Relaxed surfaces of Te15Ca4La10Cs4 (P-3m1)

Miller indices refer to the conventional cell with roughly a = 4.6 Å, c = 72.4 Å. A slab's termination, or an adsorbate's site, needn't be the most stable one. Unless it was free, the lattice is the bulk crystal's, which may come from another functional.

A (0001) slab (4 Ca, 4 Cs, 10 La and 15 Te atoms), relaxed in r2SCAN+rVV10 with the first 30 atoms held:
33
Lattice="4.5806 0 0 -2.2903 3.967 0 0 0 82.652" pbc="T T F"
Cs 2.29 1.322 12.857
Cs 0 0 17.73
Te 0 2.645 20.285
La 2.29 1.322 22.138
Te 0 0 24
La 0 2.645 25.867
Te 2.29 1.322 27.728
La 0 0 29.582
Te 0 2.645 31.448
La 2.29 1.322 33.329
Te 0 0 35.16
La 0 2.645 36.961
Te 2.29 1.322 38.928
Ca 0 0 40.711
Te 0 2.645 42.497
Ca 2.29 1.322 44.298
Te 0 0 46.096
Ca 0 2.645 47.894
Te 2.29 1.322 49.695
Ca 0 0 51.481
Te 0 2.645 53.264
La 2.29 1.322 55.231
Te 0 0 57.032
La 0 2.645 58.863
Te 2.29 1.322 60.744
La 0 0 62.61
Te 0 2.645 64.464
La 2.29 1.322 66.325
Te 0 0 68.192
La 0 2.645 70.054
Cs 0 2.645 8.113
Te 2.29 1.322 71.915
Cs 0 0 74.438

A (01-13) slab (12 Ca, 12 Cs, 30 La and 45 Te atoms, net moment 0.6 μB), relaxed in r2SCAN+rVV10 with the first 37 atoms held:
99
Lattice="4.5806 0 0 -2.2903 72.1331 0 0 0 27.9962" pbc="T T F"
Te 0 57.904 11.911
Te 2.29 65.5 11.981
Te 2.29 0.654 12.103
Te 0 7.942 12.224
Te 2.29 15.538 12.294
Te 0 23.103 12.37
Cs 0 39.132 12.37
La 0 52.4 12.832
Cs 2.29 44.156 12.87
La 2.29 59.977 12.905
Ca 0 67.476 12.991
Ca 0 2.646 13.11
La 2.29 10.101 13.204
La 0 17.597 13.291
La 2.29 25.157 13.367
Te 0 46.894 13.753
Te 2.29 54.453 13.829
Te 0 62.002 13.907
Te 2.29 69.456 14.001
Te 2.29 4.641 14.117
Te 0 12.095 14.211
Te 2.29 19.643 14.289
Te 0 27.203 14.365
La 2.29 48.94 14.751
La 0 56.5 14.827
La 2.29 63.996 14.914
Ca 0 71.45 15.008
Ca 0 6.62 15.127
La 2.29 14.119 15.213
Cs 2.29 29.941 15.248
La 0 21.697 15.286
Cs 0 34.965 15.748
Te 0 50.994 15.748
Te 2.29 58.559 15.823
Te 0 66.154 15.894
Te 0 1.309 16.015
Te 2.29 8.597 16.137
Cs 2.29 38.827 7.505
Cs 0 44.116 8.01
Te 0 0.112 8.23
Te 2.29 7.488 8.322
Te 0 14.961 8.469
Te 2.29 22.378 8.492
Ca 2.29 1.873 9.165
La 0 9.244 9.346
La 2.29 51.804 9.292
La 0 59.385 9.266
Ca 2.29 67.04 9.358
La 2.29 16.843 9.458
La 0 24.277 9.478
Te 2.29 46.416 9.68
Te 0 53.91 9.775
Te 2.29 61.458 9.833
Te 0 68.779 10.131
Te 2.29 11.442 10.213
Te 0 3.954 10.283
Te 0 18.988 10.287
Te 2.29 26.401 10.286
Cs 2.29 34.39 10.797
La 0 48.265 10.856
Ca 2.29 70.957 10.906
Ca 2.29 5.818 11.005
La 2.29 55.812 10.992
Cs 0 29.109 11.055
La 0 63.326 11.075
La 0 13.468 11.297
La 2.29 21.014 11.37
Te 2.29 50.293 11.942
Te 0 16.229 16.109
Te 2.29 23.804 16.177
La 2.29 53.085 16.746
La 0 60.638 16.824
Ca 2.29 3.342 16.888
Ca 2.29 68.156 16.941
La 0 10.77 17.058
La 2.29 18.275 17.12
Cs 0 44.991 17.063
La 0 25.833 17.261
Cs 2.29 39.711 17.315
Te 2.29 47.698 17.835
Te 0 55.113 17.823
Te 2.29 62.657 17.926
Te 0 70.113 17.938
Te 0 5.215 18.113
Te 2.29 12.643 18.29
Te 0 20.179 18.339
Te 2.29 27.684 18.435
La 0 49.823 18.639
Ca 2.29 71.949 18.636
La 2.29 57.259 18.656
Ca 2.29 7.175 18.764
La 0 14.744 18.759
La 2.29 22.285 18.823
La 0 64.833 18.752
Te 2.29 51.723 19.627
Te 0 59.137 19.654
Te 2.29 66.672 19.709
Cs 0 29.996 20.089
Cs 2.29 35.269 20.598

A (0001) slab (4 Ca, 4 Cs, 10 La and 15 Te atoms), relaxed in r2SCAN+rVV10:
33
Lattice="4.5806 0 0 -2.2903 3.967 0 0 0 82.8572" pbc="T T F"
Cs 2.29 1.322 8.143
Cs 0 0 13.067
Te 0 2.645 15.623
La 2.29 1.322 17.477
Te 0 0 19.341
La 0 2.645 21.207
Te 2.29 1.322 23.069
La 0 0 24.925
Te 0 2.645 26.785
La 2.29 1.322 28.66
Te 0 0 30.494
La 0 2.645 32.296
Te 2.29 1.322 34.261
Ca 0 0 36.044
Te 0 2.645 37.829
Ca 2.29 1.322 39.63
Te 0 0 41.429
Ca 0 2.645 43.227
Te 2.29 1.322 45.028
Ca 0 0 46.813
Te 0 2.645 48.596
La 2.29 1.322 50.561
Te 0 0 52.363
La 0 2.645 54.197
Te 2.29 1.322 56.072
La 0 0 57.932
Te 0 2.645 59.788
La 2.29 1.322 61.65
Te 0 0 63.516
La 0 2.645 65.38
Te 2.29 1.322 67.234
Cs 0 0 69.79
Cs 0 2.645 74.714

A (01-12) slab (12 Ca, 12 Cs, 30 La and 45 Te atoms, net moment 3.1 μB), relaxed in r2SCAN+rVV10 with the first 37 atoms held:
99
Lattice="4.5806 0 0 0 71.5856 0 0 0 28.1067" pbc="T T F"
Te 2.29 26.385 11.9
La 0 13.275 12.032
Te 2.29 0.44 12.133
La 0 59.19 12.233
Te 2.29 46.08 12.365
La 2.29 20.837 12.519
Te 0 7.71 12.652
Ca 2.29 66.673 12.729
Cs 0 29.071 12.931
Te 0 53.624 12.854
Te 2.29 15.29 13.137
Ca 0 2.373 13.247
Te 2.29 61.157 13.345
La 0 48.068 13.474
Te 0 22.84 13.626
La 2.29 9.812 13.748
Cs 2.29 34.06 13.705
Te 0 68.595 13.846
La 2.29 55.613 13.963
La 0 17.292 14.245
Te 2.29 4.31 14.362
Cs 0 38.845 14.502
La 0 63.093 14.459
Te 2.29 50.065 14.581
La 2.29 24.836 14.734
Te 0 11.748 14.863
Ca 2.29 70.531 14.96
Te 0 57.614 15.07
Cs 2.29 43.834 15.276
Te 2.29 19.281 15.353
Ca 0 6.231 15.478
Te 2.29 65.195 15.555
La 0 52.068 15.689
Te 0 26.825 15.843
La 2.29 13.714 15.974
Te 0 0.879 16.075
La 2.29 59.63 16.176
Te 0 0.111 8.239
Cs 2.29 27.184 8.216
Te 0 46.026 8.164
La 2.29 58.743 8.622
Te 2.29 7.471 8.729
La 0 20.449 8.937
Cs 0 32.504 8.873
Te 2.29 53.263 8.981
Ca 0 66.344 9.135
Te 0 60.798 9.243
Ca 2.29 1.817 9.27
Te 0 14.917 9.278
Te 2.29 22.528 9.527
La 2.29 47.558 9.525
Cs 2.29 37.656 9.695
La 0 9.165 9.849
Te 2.29 68.086 9.938
La 0 55.121 10.005
La 2.29 16.78 10.289
Te 0 3.836 10.496
Te 0 49.658 10.588
La 2.29 62.593 10.572
Cs 0 43.49 10.733
Te 2.29 11.317 10.829
Ca 0 70.248 10.828
La 0 24.302 10.913
Te 2.29 57.131 11.213
Ca 2.29 5.656 11.32
Te 0 18.785 11.492
La 2.29 51.647 11.739
Te 0 64.675 11.686
Te 0 46.548 16.386
Te 2.29 8.188 16.504
La 0 21.258 16.471
Te 2.29 54.123 16.715
Ca 0 67.137 16.712
Te 0 15.773 16.995
Ca 2.29 2.87 17.062
La 2.29 48.64 17.316
Te 0 61.586 17.395
Cs 2.29 29.411 17.473
La 0 10.272 17.632
Te 2.29 23.243 17.625
Te 2.29 69.036 17.814
La 0 56.13 17.918
La 2.29 17.779 18.201
La 2.29 63.716 18.338
Te 0 4.699 18.374
Cs 0 35.266 18.508
Ca 0 70.834 18.611
La 0 25.348 18.682
Te 0 50.414 18.698
Te 2.29 57.99 18.936
Te 2.29 12.068 18.954
Ca 2.29 6.649 19.077
Te 0 19.638 19.226
Cs 2.29 40.416 19.334
La 2.29 52.49 19.288
Te 0 65.498 19.395
La 0 14.124 19.565
Te 2.29 26.878 20.046
Cs 0 45.733 20.043

A (01-12) slab (12 Ca, 12 Cs, 30 La and 45 Te atoms, net moment 2.7 μB), relaxed in r2SCAN+rVV10 with the first 36 atoms held:
99
Lattice="4.5806 0 0 0 71.5856 0 0 0 28.076" pbc="T T F"
Te 2.29 26.385 12.001
La 0 13.275 12.133
Te 2.29 0.44 12.233
La 0 59.19 12.334
Te 2.29 46.08 12.466
La 2.29 20.837 12.62
Te 0 7.71 12.753
Ca 2.29 66.673 12.83
Cs 0 29.071 13.032
Te 0 53.624 12.955
Te 2.29 15.29 13.238
Ca 0 2.373 13.348
Te 2.29 61.157 13.445
La 0 48.068 13.574
Te 0 22.84 13.727
La 2.29 9.812 13.849
Cs 2.29 34.06 13.806
Te 0 68.595 13.946
La 2.29 55.613 14.064
La 0 17.292 14.346
Te 2.29 4.31 14.463
Cs 0 38.845 14.603
La 0 63.093 14.56
Te 2.29 50.065 14.682
La 2.29 24.836 14.835
Te 0 11.748 14.964
Ca 2.29 70.531 15.061
Te 0 57.614 15.171
Cs 2.29 43.834 15.377
Te 2.29 19.281 15.454
Ca 0 6.231 15.579
Te 2.29 65.195 15.656
La 0 52.068 15.789
Te 0 26.825 15.944
La 2.29 13.714 16.075
Te 0 0.879 16.176
Te 0 0.122 8.341
Cs 2.29 27.189 8.321
Te 0 46.026 8.265
La 2.29 12.899 8.525
La 2.29 58.744 8.723
Te 2.29 7.49 8.775
La 0 20.429 9.048
Cs 0 32.5 8.974
Te 2.29 53.263 9.082
Te 0 14.954 9.171
Ca 0 66.342 9.237
Te 0 60.799 9.344
Ca 2.29 1.828 9.377
Te 2.29 22.524 9.615
La 2.29 47.557 9.626
Cs 2.29 37.65 9.795
La 0 9.186 9.884
Te 2.29 68.087 10.038
La 0 55.122 10.106
La 2.29 16.795 10.476
Te 0 3.851 10.599
Te 0 49.658 10.689
La 2.29 62.595 10.671
Cs 0 43.49 10.833
Ca 0 70.25 10.925
La 0 24.299 11.015
Te 2.29 11.25 11.08
Te 2.29 57.131 11.314
Ca 2.29 5.687 11.41
Te 0 18.786 11.6
La 2.29 51.647 11.839
Te 0 64.675 11.788
La 2.29 59.616 16.296
Te 0 46.549 16.489
Te 2.29 8.197 16.628
La 0 21.277 16.561
Te 2.29 54.12 16.814
Ca 0 67.137 16.813
Ca 2.29 2.864 17.157
Te 0 15.705 17.265
La 2.29 48.641 17.416
Te 0 61.584 17.498
Cs 2.29 29.414 17.568
Te 2.29 23.251 17.73
La 0 10.306 17.823
Te 2.29 69.037 17.915
La 0 56.123 18.018
La 2.29 17.815 18.208
La 2.29 63.716 18.439
Te 0 4.694 18.471
Cs 0 35.279 18.617
Ca 0 70.835 18.713
La 0 25.354 18.786
Te 0 50.414 18.801
Te 2.29 12.135 18.866
Te 2.29 57.979 19.048
Ca 2.29 6.628 19.19
Te 0 19.63 19.307
Cs 2.29 40.438 19.438
La 2.29 52.491 19.389
Te 0 65.498 19.495
Te 2.29 26.89 20.144
Cs 0 45.76 20.153

A (01-11) slab (12 Ca, 12 Cs, 30 La and 45 Te atoms, net moment 2.4 μB), relaxed in r2SCAN+rVV10 with the first 38 atoms held:
99
Lattice="4.5806 0 0 -2.2903 71.2551 0 0 0 27.9782" pbc="T T F"
Te 2.29 26.139 11.84
Ca 0 2.09 11.857
Te 0 49.414 11.867
La 2.29 20.565 12.151
Cs 0 43.154 12.216
Te 2.29 67.956 12.157
Te 2.29 14.993 12.462
La 2.29 62.429 12.465
La 2.29 9.489 12.768
Te 2.29 56.925 12.772
Cs 0 28.764 13.018
Te 2.29 3.962 13.077
La 2.29 51.352 13.083
Te 0 22.504 13.367
Te 2.29 45.778 13.394
Ca 0 69.828 13.377
La 0 16.93 13.678
Te 0 64.466 13.676
Te 0 11.361 13.988
La 0 58.876 13.988
Cs 2.29 33.702 14.067
Ca 0 5.818 14.297
Te 0 53.284 14.3
Te 0 0.442 14.597
La 2.29 24.436 14.584
La 0 47.702 14.611
Te 2.29 18.855 14.895
Ca 2.29 66.32 14.897
Cs 0 38.436 15.127
La 2.29 13.263 15.207
Te 2.29 60.778 15.206
Te 2.29 7.672 15.518
La 2.29 55.208 15.517
Ca 2.29 2.311 15.817
Te 0 26.36 15.801
Te 2.29 49.635 15.827
La 0 20.786 16.112
Te 0 68.177 16.118
Cs 2.29 43.534 7.562
Te 0 5.981 8.249
Cs 2.29 27.315 8.281
Te 0 67.937 8.291
Te 0 14.844 8.539
La 0 20.384 8.558
La 0 62.258 8.769
Te 0 56.761 8.876
La 0 8.947 9.094
Cs 0 32.73 9.161
Te 2.29 22.422 9.257
Te 0 45.733 9.287
La 0 51.14 9.359
Ca 2.29 69.574 9.409
La 2.29 16.611 9.704
Te 2.29 64.191 9.721
Te 2.29 11.087 9.857
Cs 2.29 38.059 10.006
La 2.29 58.588 10
Te 2.29 53.091 10.24
Ca 2.29 5.809 10.304
Te 2.29 0.377 10.707
La 0 24.114 10.735
La 2.29 47.464 10.66
Ca 0 66.297 10.742
Te 0 18.566 11.006
La 0 12.99 11.167
Te 0 60.513 11.28
La 0 54.962 11.507
Te 0 7.501 11.838
Te 0 15.246 16.344
Cs 2.29 43.521 16.501
La 0 62.649 16.471
Te 0 57.18 16.64
La 0 9.637 16.85
Te 0 4.198 17.019
La 0 51.634 17.073
Ca 2.29 70.055 17.23
Te 2.29 22.698 17.386
Te 0 46.154 17.531
La 2.29 17.191 17.648
Cs 2.29 28.863 17.565
Te 2.29 64.65 17.662
Te 2.29 11.577 18.05
La 2.29 59.097 17.953
Ca 2.29 6.225 18.311
Te 2.29 53.499 18.364
Te 2.29 0.538 18.592
La 0 24.74 18.561
La 2.29 48.173 18.579
Ca 0 66.475 18.611
Te 0 19.004 18.764
La 0 13.557 18.889
Cs 0 34.44 18.932
Te 0 60.902 19.115
La 0 55.479 19.177
Ca 0 2.408 19.424
Te 0 7.894 19.386
Te 0 49.935 19.788
Te 2.29 26.194 20.002
Cs 2.29 39.396 20.006
